Relaxed structures from a DFT study of S on Ge's site in free-standing monolayer GeS (puckered)

They can include metastable forms and reference structures, such as a clean host or a free molecule. Learned potentials proposed many of the starting structures, and made any amorphous part.

A slab (Ge49S51, charge +2), relaxed in r2SCAN+rVV10:
100
Lattice="17.6653 0 0 0 23.0312 0 0 0 19" pbc="T T F"
S 5.376 21.304 7.796
S 15.821 21.302 7.787
Ge 7.173 22.983 7.837
Ge 14.029 22.979 7.832
Ge 10.6 23.005 7.927
Ge 3.539 18.192 8.081
Ge 17.661 18.191 8.076
Ge 10.601 4.733 8.23
S 1.768 3.027 8.267
Ge 6.97 4.548 8.331
Ge 14.233 4.544 8.329
Ge 3.624 4.599 8.33
Ge 17.577 4.598 8.33
Ge 7.092 18.326 8.288
Ge 14.106 18.328 8.285
S 8.879 21.366 8.293
S 12.318 21.365 8.291
S 8.839 3.054 8.38
S 12.362 3.052 8.379
Ge 10.599 18.38 8.389
S 1.77 21.427 8.377
Ge 3.434 0.135 8.501
Ge 0.117 0.15 8.508
Ge 0.009 9.125 8.52
Ge 3.526 9.125 8.522
Ge 7.053 9.134 8.531
Ge 10.6 9.095 8.52
Ge 14.147 9.134 8.528
Ge 3.544 13.689 8.501
Ge 14.111 13.706 8.55
Ge 17.656 13.69 8.498
S 5.225 2.821 8.599
S 15.978 2.818 8.601
Ge 7.088 13.706 8.554
Ge 10.599 13.724 8.59
S 1.768 16.685 8.63
S 15.856 16.729 8.65
S 5.343 16.728 8.654
S 1.767 7.496 8.789
S 5.292 7.52 8.805
S 8.806 7.487 8.776
S 12.394 7.488 8.775
S 15.908 7.52 8.803
S 1.767 12.118 8.864
S 5.312 12.118 8.886
S 8.85 12.119 8.922
S 12.349 12.12 8.919
S 15.887 12.12 8.881
S 8.818 16.825 8.875
S 12.379 16.825 8.874
S 1.765 1.695 9.861
Ge 5.179 20.744 9.91
Ge 16.02 20.746 9.9
S 7.2 0.573 10.196
S 14 0.57 10.191
S 10.6 0.669 10.242
S 3.575 19.211 10.325
S 17.625 19.212 10.319
Ge 12.344 2.25 10.625
Ge 8.859 2.253 10.627
S 0.018 5.065 10.649
S 3.517 5.065 10.649
S 10.601 5.121 10.604
S 10.599 19.316 10.591
S 6.94 19.516 10.579
S 14.26 19.517 10.574
S 7.041 5.081 10.671
S 14.16 5.081 10.668
Ge 1.767 20.855 10.686
Ge 8.885 21.039 10.685
Ge 12.316 21.039 10.684
Ge 5.36 1.909 10.818
Ge 15.838 1.903 10.821
S 10.6 9.728 10.847
S 0.007 9.782 10.84
S 3.526 9.781 10.842
S 0.001 14.513 10.786
S 3.532 14.513 10.789
S 7.053 14.495 10.848
S 14.146 14.496 10.844
S 4.195 22.602 10.782
S 17.006 22.602 10.78
S 7.064 9.764 10.857
S 14.136 9.766 10.854
S 10.599 14.515 10.893
Ge 8.817 6.696 11.045
Ge 12.385 6.696 11.043
Ge 1.766 16.11 11.001
Ge 5.298 16.12 11.027
Ge 15.901 16.121 11.023
Ge 1.767 6.681 11.05
Ge 5.271 6.682 11.066
Ge 15.929 6.682 11.064
Ge 8.845 11.343 11.213
Ge 12.355 11.344 11.211
Ge 1.766 11.389 11.175
Ge 5.298 11.374 11.19
Ge 15.901 11.375 11.186
Ge 8.815 16.094 11.193
Ge 12.384 16.095 11.191

A slab (Ge49S51, charge +2), relaxed in r2SCAN+rVV10:
100
Lattice="17.6653 0 0 0 23.0312 0 0 0 19" pbc="T T F"
Ge 14.226 22.859 7.785
S 15.861 21.008 7.873
Ge 10.699 0.017 7.995
Ge 0.075 18.11 8.046
S 5.281 21.529 8.02
Ge 7.223 0.126 8.089
Ge 3.59 18.189 8.113
Ge 0.036 4.84 8.218
Ge 14.08 4.835 8.192
Ge 14.088 18.257 8.211
S 12.372 3.134 8.322
S 15.932 3.251 8.339
Ge 10.541 4.72 8.269
Ge 7.086 18.355 8.316
S 12.401 21.383 8.317
Ge 0.019 13.675 8.431
Ge 10.62 18.397 8.36
S 8.893 21.456 8.364
S 8.823 2.998 8.54
Ge 6.906 4.447 8.514
Ge 10.508 9.127 8.527
Ge 0.05 9.192 8.492
Ge 14.088 9.219 8.46
Ge 3.586 13.669 8.48
Ge 7.088 13.686 8.539
Ge 10.556 13.705 8.54
Ge 14.096 13.689 8.457
S 15.876 16.661 8.542
S 1.543 2.931 8.589
Ge 3.51 4.39 8.614
Ge 3.577 9.126 8.569
Ge 7.013 9.078 8.585
S 1.862 16.595 8.562
S 5.391 16.711 8.645
S 1.715 21.458 8.631
Ge 3.455 0.04 8.746
S 12.331 7.567 8.747
S 15.891 7.62 8.706
Ge 17.525 0.01 8.841
S 1.796 7.547 8.837
S 8.771 7.463 8.84
S 1.796 12.104 8.829
S 12.319 12.109 8.849
S 15.892 12.111 8.804
S 12.33 16.747 8.775
S 5.197 2.695 8.91
S 5.271 7.45 8.897
S 5.336 12.092 8.892
S 8.827 12.089 8.908
S 8.821 16.876 8.861
S 14.354 0.743 10.024
Ge 16.032 20.419 9.983
Ge 5.149 20.715 10.098
S 10.779 0.68 10.306
S 0.905 1.873 10.277
S 0.018 18.924 10.35
S 3.591 19.143 10.374
S 7.311 0.547 10.466
Ge 12.584 2.273 10.543
S 14.201 19.254 10.544
Ge 16.017 2.58 10.585
S 10.611 5.144 10.639
S 14.127 5.233 10.573
S 17.618 5.251 10.576
S 10.666 19.323 10.578
S 6.977 19.529 10.634
S 0.015 14.49 10.714
S 14.134 14.463 10.745
Ge 8.956 21.041 10.737
Ge 12.434 20.984 10.688
Ge 9.029 2.248 10.798
S 7.034 5.058 10.821
S 14.119 9.809 10.793
S 17.662 9.821 10.812
S 3.569 14.474 10.769
S 7.077 14.49 10.832
S 10.583 14.489 10.843
S 3.46 5.079 10.854
S 3.533 9.81 10.88
S 7.053 9.758 10.899
S 10.581 9.759 10.852
Ge 1.8 16.073 10.935
Ge 15.896 16.089 10.923
Ge 1.596 20.734 10.904
Ge 12.342 6.792 11.024
Ge 15.865 6.862 10.982
Ge 5.317 16.103 11.017
S 16.904 22.147 11.037
Ge 5.437 1.796 11.13
Ge 8.821 6.694 11.114
Ge 1.739 6.782 11.11
Ge 15.886 11.424 11.12
Ge 12.376 16.07 11.094
S 4.205 22.545 11.064
Ge 5.268 6.68 11.176
Ge 1.767 11.426 11.151
Ge 5.313 11.394 11.211
Ge 8.822 11.361 11.215
Ge 12.338 11.387 11.156
Ge 8.829 16.085 11.176

A slab (Ge49S51, charge +2), relaxed in r2SCAN+rVV10:
100
Lattice="17.6653 0 0 0 23.0312 0 0 0 19" pbc="T T F"
S 15.856 21.419 7.938
Ge 13.934 0.06 8.04
Ge 3.541 22.891 7.991
Ge 10.446 0.008 8.121
Ge 0.027 18.234 8.115
Ge 7 23.014 8.138
Ge 7.106 4.698 8.224
Ge 3.56 18.256 8.202
Ge 7.079 18.294 8.235
Ge 10.602 4.636 8.264
Ge 3.584 4.766 8.26
Ge 10.6 18.399 8.305
Ge 14.146 18.386 8.283
S 1.87 2.996 8.443
S 5.308 3.096 8.444
Ge 14.221 4.439 8.395
Ge 17.59 4.492 8.409
Ge 10.666 9.11 8.387
Ge 14.165 9.073 8.409
Ge 17.64 9.113 8.398
Ge 3.516 9.162 8.367
Ge 7.106 9.18 8.36
Ge 3.532 13.705 8.357
Ge 7.103 13.72 8.371
Ge 10.648 13.722 8.397
Ge 14.138 13.702 8.399
Ge 17.649 13.686 8.365
S 1.779 21.347 8.445
S 12.255 21.427 8.392
S 8.816 3.023 8.49
S 12.346 2.95 8.525
S 5.263 21.367 8.474
S 8.74 21.4 8.482
Ge 0.044 23.016 8.509
S 5.314 7.574 8.641
S 1.752 16.692 8.586
S 5.322 16.676 8.58
S 15.875 16.784 8.634
S 15.974 2.72 8.738
S 1.754 7.52 8.677
S 8.863 7.541 8.663
S 12.411 7.453 8.697
S 15.92 7.455 8.727
S 1.759 12.108 8.703
S 5.316 12.127 8.7
S 8.882 12.128 8.719
S 12.391 12.106 8.742
S 15.89 12.099 8.725
S 8.876 16.758 8.652
S 12.419 16.871 8.757
Ge 16.039 20.749 10.056
S 3.5 0.749 10.319
S 1.845 1.983 10.283
S 13.93 0.526 10.411
S 6.955 0.722 10.437
S 10.473 0.66 10.447
S 17.66 19.221 10.426
S 3.545 19.004 10.495
S 7.045 19.091 10.53
S 3.551 5.241 10.576
S 7.07 5.239 10.574
S 10.603 5.172 10.607
S 10.599 19.22 10.569
S 14.258 19.52 10.631
Ge 5.293 2.42 10.734
S 0.043 5.107 10.68
S 14.161 5.088 10.694
S 0.006 9.792 10.707
S 3.54 9.81 10.682
S 7.089 9.816 10.68
S 10.631 9.777 10.703
S 14.151 9.765 10.719
S 17.654 14.447 10.669
S 3.528 14.458 10.661
S 7.093 14.461 10.67
S 10.637 14.489 10.702
S 14.152 14.466 10.707
Ge 12.241 2.229 10.805
Ge 8.746 2.31 10.784
Ge 5.271 20.644 10.806
Ge 1.899 20.713 10.77
Ge 8.757 20.761 10.824
Ge 12.237 20.992 10.757
Ge 5.32 6.862 10.936
Ge 1.758 16.043 10.936
Ge 5.314 16.062 10.926
S 17.043 22.618 10.861
Ge 15.795 1.847 10.969
Ge 12.394 6.739 10.99
Ge 15.921 6.715 11.015
Ge 1.764 6.806 10.964
Ge 8.857 6.818 10.957
Ge 1.767 11.409 11.015
Ge 5.314 11.42 11.007
Ge 8.873 11.402 11.022
Ge 12.393 11.376 11.047
Ge 15.901 11.385 11.037
Ge 8.849 16.082 10.979
Ge 15.912 16.054 10.977
Ge 12.398 16.062 11.062

A slab (Ge49S51), relaxed in r2SCAN+rVV10:
100
Lattice="17.6653 0 0 0 23.0312 0 0 0 19" pbc="T T F"
Ge 3.423 22.815 7.936
Ge 3.718 4.896 8.027
Ge 7.228 4.705 8.075
Ge 7.016 18.31 8.142
Ge 10.539 18.313 8.137
Ge 7.01 22.995 8.068
Ge 10.564 22.963 8.138
S 1.988 3.176 8.168
Ge 10.731 4.587 8.175
Ge 17.588 4.552 8.239
Ge 3.552 9.243 8.193
Ge 10.706 9.199 8.229
Ge 17.657 9.194 8.234
Ge 7.161 9.269 8.2
Ge 7.075 13.743 8.2
Ge 3.521 13.765 8.224
Ge 10.614 13.773 8.217
Ge 14.147 13.806 8.248
Ge 3.506 18.34 8.214
Ge 14.07 18.367 8.208
Ge 14.076 22.909 8.2
S 5.394 3.162 8.259
Ge 14.287 4.423 8.312
Ge 14.192 9.16 8.258
Ge 17.659 13.796 8.255
Ge 17.633 18.433 8.291
S 8.911 3.02 8.397
S 5.24 21.385 8.436
S 8.755 21.391 8.418
S 12.432 2.92 8.524
S 1.785 7.604 8.474
S 8.913 7.626 8.49
S 12.442 7.552 8.544
S 5.371 7.672 8.451
S 5.294 12.148 8.51
S 8.855 12.145 8.511
S 1.755 12.167 8.543
S 12.396 12.186 8.545
S 5.266 16.707 8.479
S 8.771 16.712 8.474
S 12.3 16.71 8.456
S 15.888 16.801 8.549
S 12.281 21.323 8.463
S 15.816 21.292 8.509
S 15.945 7.541 8.563
S 15.904 12.189 8.566
S 1.723 16.782 8.552
S 1.723 21.311 8.559
Ge 17.588 22.983 8.612
S 16.037 2.807 8.726
S 1.942 2.228 10.022
S 3.51 0.889 10.146
S 6.992 0.762 10.335
S 10.527 0.644 10.438
S 3.62 5.343 10.353
S 7.136 5.318 10.401
S 10.492 19.041 10.429
S 7.009 19.075 10.436
S 14.016 0.54 10.52
S 0.114 5.214 10.509
S 10.659 5.259 10.484
S 0.02 9.864 10.54
S 3.553 9.86 10.509
S 7.107 9.881 10.517
S 10.65 9.878 10.534
S 7.051 14.422 10.501
S 3.52 14.456 10.525
S 10.576 14.461 10.513
S 14.114 14.518 10.541
S 3.548 19.012 10.512
S 14.018 18.989 10.483
Ge 5.333 2.474 10.551
S 14.202 5.207 10.58
S 14.167 9.866 10.556
S 17.651 14.49 10.554
S 17.638 19.139 10.604
Ge 8.825 2.303 10.691
Ge 5.383 6.939 10.735
Ge 8.773 20.677 10.722
Ge 12.336 2.194 10.815
Ge 12.439 6.838 10.84
Ge 1.828 6.897 10.758
Ge 8.914 6.894 10.778
Ge 1.784 11.471 10.839
Ge 5.32 11.476 10.814
Ge 8.877 11.491 10.819
Ge 12.407 11.489 10.847
Ge 5.297 16.049 10.793
Ge 1.76 16.08 10.847
Ge 8.8 16.05 10.79
Ge 12.323 16.12 10.78
Ge 15.882 16.122 10.847
Ge 12.293 20.602 10.77
Ge 5.255 20.655 10.752
Ge 15.809 20.757 10.846
S 17.43 0.103 10.936
Ge 15.978 6.801 10.854
Ge 15.922 11.479 10.86
Ge 1.797 20.664 10.865
Ge 15.929 1.903 11.064

A slab (Ge49S51), relaxed in r2SCAN+rVV10:
100
Lattice="17.6653 0 0 0 23.0312 0 0 0 19" pbc="T T F"
Ge 0.01 4.568 7.929
Ge 3.525 4.568 7.929
S 1.767 3.078 7.955
Ge 7.029 4.454 8.149
Ge 14.172 4.456 8.149
Ge 3.544 9.161 8.102
Ge 17.656 9.161 8.101
Ge 10.6 4.508 8.195
Ge 7.072 9.145 8.154
Ge 10.6 9.099 8.166
Ge 14.128 9.146 8.153
Ge 3.542 13.786 8.182
Ge 7.084 13.778 8.2
Ge 10.6 13.778 8.206
Ge 14.116 13.778 8.2
Ge 17.659 13.786 8.182
Ge 3.448 -0.002 8.287
Ge 3.546 18.394 8.267
Ge 7.062 18.429 8.282
Ge 14.138 18.428 8.281
Ge 17.654 18.394 8.266
Ge 10.6 18.461 8.311
Ge 0.086 23.026 8.285
Ge 7.044 0.039 8.353
Ge 10.6 0.004 8.351
Ge 14.156 0.038 8.353
S 5.24 2.85 8.431
S 15.96 2.851 8.43
S 1.768 7.559 8.357
S 5.306 7.557 8.426
S 15.894 7.557 8.426
S 8.833 2.899 8.54
S 12.368 2.899 8.538
S 8.82 7.5 8.457
S 12.38 7.5 8.456
S 1.767 12.182 8.455
S 5.311 12.176 8.468
S 8.844 12.163 8.493
S 12.356 12.163 8.493
S 15.889 12.176 8.467
S 1.768 16.795 8.539
S 5.316 16.791 8.55
S 15.884 16.79 8.55
S 8.838 16.839 8.568
S 12.361 16.839 8.568
S 1.768 21.34 8.6
S 8.81 21.448 8.67
S 12.389 21.447 8.67
S 5.252 21.499 8.694
S 15.947 21.497 8.693
S 0.043 5.206 10.315
S 3.492 5.205 10.316
S 7.016 5.196 10.436
S 14.184 5.196 10.437
S 0.007 9.842 10.417
S 3.528 9.842 10.417
S 10.6 5.237 10.482
S 7.066 9.834 10.458
S 10.6 9.804 10.464
S 14.134 9.835 10.457
S 17.663 14.45 10.496
S 3.537 14.45 10.496
S 7.077 14.453 10.51
S 10.6 14.474 10.512
S 14.122 14.453 10.51
S 10.601 0.716 10.644
S 6.992 0.778 10.643
S 14.208 0.778 10.642
S 3.542 19.042 10.588
S 17.658 19.041 10.587
S 7.057 19.098 10.597
S 10.6 19.118 10.628
S 14.142 19.097 10.596
S 0.097 0.561 10.678
S 3.435 0.564 10.68
Ge 1.767 6.811 10.663
Ge 5.221 6.798 10.716
Ge 15.979 6.799 10.716
Ge 1.767 11.442 10.748
Ge 5.221 2.436 10.758
Ge 15.98 2.434 10.756
Ge 8.79 6.817 10.752
Ge 12.41 6.817 10.752
Ge 5.291 11.436 10.759
Ge 8.839 11.422 10.783
Ge 12.361 11.422 10.783
Ge 15.909 11.436 10.759
Ge 1.767 16.045 10.83
Ge 5.305 16.046 10.837
Ge 15.895 16.046 10.837
Ge 12.368 16.066 10.85
Ge 8.828 2.352 10.879
Ge 12.373 2.352 10.877
Ge 8.831 16.066 10.85
Ge 1.767 20.623 10.909
Ge 8.819 20.715 10.946
Ge 12.381 20.715 10.946
Ge 5.281 20.656 10.97
Ge 15.918 20.655 10.969
S 1.765 1.752 11.071

A slab (Ge49S51), relaxed in r2SCAN+rVV10:
100
Lattice="17.6653 0 0 0 23.0312 0 0 0 19" pbc="T T F"
Ge 7.218 4.674 8.024
Ge 3.709 4.863 7.979
Ge 3.417 22.796 7.958
Ge 10.723 4.558 8.117
Ge 3.546 9.232 8.125
Ge 7.153 9.258 8.129
Ge 10.556 22.942 8.143
Ge 7.003 22.976 8.083
S 1.98 3.142 8.155
S 5.385 3.132 8.234
Ge 17.584 4.521 8.191
Ge 14.187 9.147 8.176
Ge 10.698 9.186 8.15
Ge 17.652 9.182 8.159
Ge 3.515 13.772 8.207
Ge 7.067 13.75 8.182
Ge 10.605 13.779 8.191
Ge 14.141 13.812 8.219
Ge 17.655 13.802 8.232
Ge 3.501 18.34 8.25
Ge 7.008 18.309 8.174
Ge 10.531 18.311 8.16
Ge 14.064 18.364 8.227
Ge 14.07 22.889 8.201
Ge 14.281 4.395 8.256
Ge 17.628 18.431 8.316
S 8.903 2.994 8.362
S 1.78 7.591 8.4
S 8.905 7.613 8.411
S 5.364 7.659 8.376
S 8.747 21.373 8.442
S 12.426 2.895 8.485
S 12.435 7.538 8.459
S 15.939 7.527 8.481
S 5.287 12.149 8.47
S 8.847 12.147 8.465
S 1.75 12.168 8.5
S 12.389 12.188 8.492
S 15.898 12.19 8.514
S 5.26 16.704 8.504
S 8.763 16.709 8.491
S 12.293 16.707 8.466
S 12.274 21.307 8.479
S 15.811 21.275 8.523
S 5.233 21.373 8.472
S 1.719 16.78 8.574
S 15.883 16.798 8.561
S 1.72 21.292 8.586
Ge 17.585 22.963 8.619
S 16.03 2.784 8.693
S 1.946 2.24 10.031
S 3.502 0.887 10.162
S 6.99 0.764 10.341
S 3.614 5.343 10.297
S 7.13 5.315 10.341
S 10.522 0.646 10.435
S 10.653 5.257 10.416
S 3.546 9.841 10.443
S 7.101 9.861 10.449
S 14.009 0.54 10.515
Ge 5.327 2.474 10.537
S 0.105 5.215 10.451
S 14.194 5.207 10.514
S 0.012 9.845 10.467
S 14.161 9.846 10.477
S 10.645 9.858 10.458
S 3.513 14.43 10.519
S 7.046 14.396 10.493
S 10.571 14.435 10.498
S 14.108 14.491 10.523
S 17.644 14.463 10.541
S 10.488 19.029 10.456
S 14.013 18.979 10.504
S 7.005 19.063 10.472
S 3.543 19.001 10.551
S 17.63 19.129 10.631
Ge 8.823 2.311 10.668
Ge 1.82 6.898 10.688
Ge 5.378 6.94 10.665
Ge 8.909 6.893 10.704
Ge 8.77 20.667 10.748
Ge 12.331 2.201 10.787
Ge 12.432 6.838 10.76
Ge 15.968 6.804 10.778
Ge 1.775 11.447 10.787
Ge 5.314 11.451 10.765
Ge 8.872 11.466 10.765
Ge 12.401 11.465 10.785
Ge 15.914 11.456 10.8
Ge 5.291 16.019 10.808
Ge 8.795 16.02 10.799
Ge 12.318 16.091 10.782
Ge 5.25 20.644 10.79
Ge 12.288 20.592 10.79
S 17.421 0.101 10.939
Ge 1.752 16.049 10.859
Ge 15.875 16.092 10.851
Ge 1.79 20.655 10.894
Ge 15.803 20.751 10.864
Ge 15.924 1.906 11.042

A slab (Ge49S51, charge +1, net moment 1 μB), relaxed in r2SCAN+rVV10:
100
Lattice="17.6653 0 0 0 23.0312 0 0 0 19" pbc="T T F"
Ge 3.48 22.881 7.996
Ge 7.012 23.016 8.14
Ge 10.507 22.996 8.147
Ge 13.997 23.005 8.114
Ge 7.167 4.697 8.2
Ge 3.657 4.825 8.195
Ge 3.526 18.302 8.232
Ge 7.033 18.299 8.211
Ge 10.555 18.343 8.226
Ge 14.096 18.385 8.245
Ge 17.648 18.358 8.232
S 15.828 21.359 8.188
Ge 10.673 4.604 8.261
Ge 3.538 9.204 8.318
Ge 7.139 9.224 8.316
Ge 10.682 9.157 8.34
Ge 17.651 9.154 8.344
Ge 3.521 13.738 8.324
Ge 7.082 13.74 8.322
Ge 17.655 13.743 8.333
Ge 10.627 13.755 8.336
Ge 14.141 13.755 8.337
S 1.932 3.082 8.402
S 5.354 3.122 8.409
Ge 14.247 4.433 8.371
Ge 17.598 4.523 8.364
Ge 14.179 9.118 8.358
S 12.269 21.368 8.423
Ge 17.649 22.977 8.444
S 8.868 3.02 8.485
S 1.76 21.318 8.466
S 5.245 21.402 8.492
S 8.745 21.393 8.47
S 12.395 2.925 8.56
S 12.424 7.508 8.649
S 1.773 7.562 8.609
S 5.348 7.626 8.585
S 8.89 7.582 8.616
S 5.3 12.142 8.64
S 8.865 12.148 8.649
S 5.281 16.689 8.56
S 8.806 16.727 8.58
S 1.722 16.76 8.607
S 12.349 16.779 8.599
S 15.877 16.801 8.602
S 16 2.768 8.733
S 15.935 7.498 8.671
S 1.756 12.137 8.652
S 15.896 12.147 8.665
S 12.389 12.152 8.667
S 3.499 0.81 10.297
S 1.944 2.176 10.279
S 6.996 0.734 10.428
Ge 15.908 20.837 10.446
S 14.003 0.488 10.475
S 10.515 0.636 10.465
S 3.595 5.306 10.511
S 7.108 5.278 10.536
S 3.535 19.024 10.522
S 7.018 19.085 10.504
S 10.534 19.112 10.505
S 14.098 19.193 10.534
S 17.624 19.238 10.538
S 0.075 5.165 10.633
S 10.638 5.214 10.586
S 3.546 9.838 10.632
S 10.64 9.836 10.649
S 7.099 9.857 10.632
S 7.064 14.448 10.622
S 3.514 14.463 10.625
S 10.604 14.488 10.635
S 14.13 14.503 10.634
S 17.646 14.474 10.632
Ge 5.323 2.421 10.697
S 14.183 5.149 10.656
S 0.011 9.831 10.651
S 14.159 9.822 10.66
Ge 12.315 2.173 10.838
Ge 8.809 2.298 10.777
Ge 1.844 20.72 10.794
Ge 5.258 20.655 10.811
Ge 8.766 20.713 10.791
Ge 12.275 20.755 10.763
S 17.323 22.951 10.796
Ge 12.422 6.79 10.943
Ge 1.796 6.859 10.896
Ge 5.362 6.911 10.877
Ge 8.893 6.855 10.908
Ge 5.315 11.453 10.945
Ge 1.749 16.065 10.926
Ge 5.295 16.062 10.891
Ge 8.817 16.076 10.906
Ge 12.359 16.109 10.919
Ge 15.893 16.1 10.92
Ge 15.88 1.87 11.004
Ge 15.943 6.764 10.962
Ge 1.772 11.443 10.957
Ge 12.401 11.44 10.971
Ge 15.91 11.439 10.97
Ge 8.876 11.455 10.954

A slab (Ge49S51, charge +1, net moment 1 μB), relaxed in r2SCAN+rVV10:
100
Lattice="17.6653 0 0 0 23.0312 0 0 0 19" pbc="T T F"
S 1.767 3.22 8.041
Ge 3.562 4.671 8.105
Ge 17.639 4.67 8.105
Ge 3.549 9.154 8.142
Ge 17.652 9.154 8.143
Ge 7.056 4.521 8.186
Ge 10.6 4.543 8.21
Ge 14.144 4.522 8.186
Ge 7.085 9.148 8.183
Ge 10.6 9.107 8.194
Ge 14.115 9.149 8.183
Ge 3.543 13.76 8.195
Ge 7.086 13.757 8.207
Ge 10.6 13.758 8.21
Ge 14.114 13.757 8.207
Ge 17.657 13.76 8.195
Ge 7.039 0.031 8.325
Ge 10.6 0.02 8.333
Ge 14.161 0.031 8.325
Ge 3.543 18.35 8.261
Ge 7.063 18.403 8.28
Ge 10.6 18.443 8.301
Ge 14.137 18.402 8.28
Ge 17.657 18.35 8.261
Ge 0.062 22.982 8.338
Ge 3.473 22.982 8.338
S 1.767 7.537 8.449
S 5.226 2.931 8.462
S 8.827 2.929 8.545
S 12.373 2.93 8.545
S 15.974 2.932 8.462
S 5.311 7.548 8.482
S 8.825 7.501 8.497
S 12.375 7.501 8.497
S 15.889 7.548 8.482
S 8.845 12.141 8.508
S 12.355 12.141 8.508
S 1.767 12.153 8.481
S 5.313 12.15 8.488
S 15.887 12.15 8.488
S 1.767 16.754 8.546
S 5.318 16.764 8.558
S 8.841 16.824 8.582
S 12.359 16.824 8.582
S 15.882 16.764 8.558
S 1.767 21.332 8.617
S 5.259 21.462 8.67
S 8.805 21.464 8.656
S 12.395 21.464 8.656
S 15.941 21.462 8.67
S 0.034 5.263 10.431
S 3.501 5.262 10.431
S 0.002 9.833 10.445
S 3.533 9.833 10.445
S 7.03 5.213 10.491
S 10.6 5.237 10.513
S 14.17 5.214 10.491
S 7.071 9.831 10.486
S 10.6 9.804 10.495
S 14.129 9.831 10.486
S 3.539 14.423 10.511
S 7.08 14.434 10.52
S 14.12 14.434 10.52
S 17.661 14.423 10.512
S 10.6 14.454 10.52
S 10.6 0.726 10.633
S 6.981 0.791 10.619
S 14.22 0.792 10.62
S 3.542 19.013 10.59
S 17.658 19.013 10.59
S 7.061 19.092 10.601
S 10.6 19.138 10.618
S 14.139 19.092 10.601
S 0.104 0.605 10.712
S 3.431 0.605 10.712
S 1.768 1.843 10.811
Ge 5.267 2.466 10.796
Ge 15.934 2.467 10.796
Ge 8.814 6.836 10.801
Ge 12.386 6.837 10.801
Ge 1.768 6.883 10.754
Ge 5.278 6.855 10.783
Ge 15.922 6.855 10.783
Ge 1.768 11.439 10.775
Ge 5.301 11.439 10.785
Ge 8.843 11.428 10.808
Ge 12.357 11.428 10.808
Ge 15.899 11.439 10.786
Ge 1.768 16.015 10.845
Ge 8.833 2.36 10.882
Ge 12.368 2.36 10.882
Ge 5.308 16.023 10.853
Ge 8.835 16.046 10.868
Ge 12.365 16.046 10.868
Ge 15.893 16.023 10.853
Ge 1.767 20.573 10.929
Ge 8.816 20.721 10.944
Ge 12.384 20.721 10.944
Ge 5.279 20.63 10.959
Ge 15.922 20.63 10.959

A slab (Ge49S51, charge +1, net moment 1 μB), relaxed in r2SCAN+rVV10:
100
Lattice="17.6653 0 0 0 23.0312 0 0 0 19" pbc="T T F"
S 15.828 21.445 7.939
Ge 13.986 23.02 8.02
Ge 0.048 18.307 8.116
Ge 7.045 4.634 8.234
Ge 3.545 4.731 8.179
Ge 3.672 22.939 8.203
Ge 7.047 22.973 8.196
Ge 10.478 23.003 8.16
S 1.807 3.164 8.254
Ge 17.58 4.498 8.336
Ge 10.592 4.63 8.274
Ge 3.51 9.165 8.335
Ge 3.532 13.741 8.339
Ge 17.652 13.725 8.332
Ge 3.565 18.314 8.253
Ge 7.102 18.3 8.263
Ge 10.608 18.391 8.322
Ge 14.139 18.45 8.279
Ge 14.25 4.403 8.401
Ge 10.649 9.121 8.37
Ge 14.152 9.108 8.39
Ge 17.638 9.123 8.36
Ge 7.091 9.198 8.354
Ge 14.141 13.735 8.363
Ge 7.098 13.751 8.358
Ge 10.647 13.756 8.382
S 12.248 21.386 8.418
S 5.257 3.025 8.471
S 8.806 3.013 8.509
S 12.334 2.957 8.536
S 5.34 21.305 8.52
S 8.777 21.363 8.536
S 1.749 7.528 8.644
S 5.312 7.601 8.633
S 8.844 7.555 8.647
S 1.765 16.735 8.581
S 5.318 16.708 8.584
S 8.884 16.734 8.639
S 15.89 16.839 8.59
S 1.843 21.468 8.619
S 12.401 7.482 8.678
S 15.901 7.503 8.707
S 1.759 12.144 8.666
S 12.391 12.138 8.705
S 15.894 12.132 8.68
S 5.311 12.156 8.669
S 8.878 12.161 8.689
S 12.43 16.868 8.731
S 15.971 2.699 8.773
Ge 0.362 0.298 8.936
Ge 16.03 20.795 10.017
S 13.909 0.507 10.401
S 17.656 19.248 10.409
S 6.983 0.714 10.484
S 10.481 0.655 10.474
S 3.529 5.244 10.531
S 3.641 0.561 10.557
S 1.856 1.547 10.591
S 0.028 5.152 10.635
S 7.046 5.242 10.567
S 10.591 5.2 10.607
S 3.529 9.84 10.645
S 3.523 14.479 10.643
S 17.653 14.483 10.63
S 3.561 19.008 10.554
S 7.088 19.031 10.566
S 10.62 19.16 10.597
S 14.271 19.496 10.614
S 14.159 5.124 10.684
S 0.005 9.824 10.665
S 10.623 9.813 10.678
S 14.145 9.811 10.695
S 7.084 9.856 10.667
S 7.087 14.467 10.658
S 10.648 14.492 10.688
S 14.168 14.495 10.664
Ge 12.254 2.219 10.801
Ge 8.761 2.305 10.8
Ge 5.292 2.405 10.771
Ge 5.329 20.611 10.846
Ge 12.264 20.948 10.769
Ge 1.759 6.799 10.936
Ge 8.828 6.825 10.935
Ge 5.279 6.85 10.92
Ge 1.757 16.074 10.912
Ge 5.313 16.075 10.919
Ge 15.918 16.104 10.919
Ge 1.896 20.711 10.889
Ge 8.795 20.705 10.864
Ge 15.749 1.816 11.016
Ge 15.928 6.744 10.996
Ge 12.393 6.762 10.969
Ge 1.762 11.437 10.973
Ge 5.299 11.448 10.973
Ge 8.868 11.439 10.991
Ge 12.386 11.416 11.008
Ge 15.906 11.42 10.991
Ge 8.855 16.083 10.959
Ge 12.407 16.082 11.022
S 16.969 22.567 11.061
